Relaxed structures: Y2Se2Te

In Y2Se2Te, every Y atom was replaced by Sc or Bi. Each began in the structure of Y2Se2Te, and the atoms and the lattice relaxed within its symmetry.

Sc2Se2Te (Immm), relaxed in r2SCAN (our DFT code):
{"group": "Immm", "cell": {"a": 3.981, "b": 5.37, "c": 12.653}, "sites": [["Sc", "4i", 0, 0, 0.1678], ["Se", "4j", 0, 0.5, 0.1885], ["Te", "2b", 0, 0.5, 0.5]]}

Sc2Se2Te (Immm), relaxed in LDA (GPAW):
{"group": "Immm", "cell": {"a": 3.872, "b": 5.258, "c": 12.211}, "sites": [["Sc", "4i", 0, 0, 0.1703], ["Se", "4j", 0, 0.5, 0.1816], ["Te", "2b", 0, 0.5, 0.5]]}

Bi2Se2Te (Immm), relaxed in r2SCAN (our DFT code):
{"group": "Immm", "cell": {"a": 4.292, "b": 5.841, "c": 13.817}, "sites": [["Bi", "4i", 0, 0, 0.1641], ["Se", "4j", 0, 0.5, 0.1916], ["Te", "2b", 0, 0.5, 0.5]]}

Bi2Se2Te (Immm), relaxed in PBEsol (our DFT code):
{"group": "Immm", "cell": {"a": 4.242, "b": 5.817, "c": 13.545}, "sites": [["Bi", "4i", 0, 0, 0.1662], ["Se", "4j", 0, 0.5, 0.1865], ["Te", "2b", 0, 0.5, 0.5]]}

Bi2Se2Te (Immm), relaxed in LDA (CP2K):
{"group": "Immm", "cell": {"a": 4.216, "b": 5.824, "c": 13.176}, "sites": [["Bi", "4i", 0, 0, 0.1704], ["Se", "4j", 0, 0.5, 0.1786], ["Te", "2b", 0, 0.5, 0.5]]}

Sc2Se2Te (Immm), held on the lattice of Y2Se2Te, relaxed in r2SCAN (our DFT code):
{"group": "Immm", "cell": {"a": 4.247, "b": 5.645, "c": 13.448}, "sites": [["Sc", "4i", 0, 0, 0.1656], ["Se", "4j", 0, 0.5, 0.2053], ["Te", "2b", 0, 0.5, 0.5]]}

Sc2Se2Te (Immm), held on the lattice of Y2Se2Te, relaxed in PBEsol (our DFT code):
{"group": "Immm", "cell": {"a": 4.18, "b": 5.6, "c": 13.183}, "sites": [["Sc", "4i", 0, 0, 0.1661], ["Se", "4j", 0, 0.5, 0.2023], ["Te", "2b", 0, 0.5, 0.5]]}

Sc2Se2Te (Immm), held on the lattice of Y2Se2Te, relaxed in LDA (CP2K):
{"group": "Immm", "cell": {"a": 4.126, "b": 5.552, "c": 12.933}, "sites": [["Sc", "4i", 0, 0, 0.167], ["Se", "4j", 0, 0.5, 0.199], ["Te", "2b", 0, 0.5, 0.5]]}
